Relaxed crystal structures

Fe2NbIn (Fm-3m), relaxed in r2SCAN+rVV10:
{"group": "Fm-3m", "cell": {"a": 6.223}, "sites": [["In", "4a", 0, 0, 0], ["Nb", "4b", 0.5, 0.5, 0.5], ["Fe", "8c", 0.25, 0.25, 0.25]]}
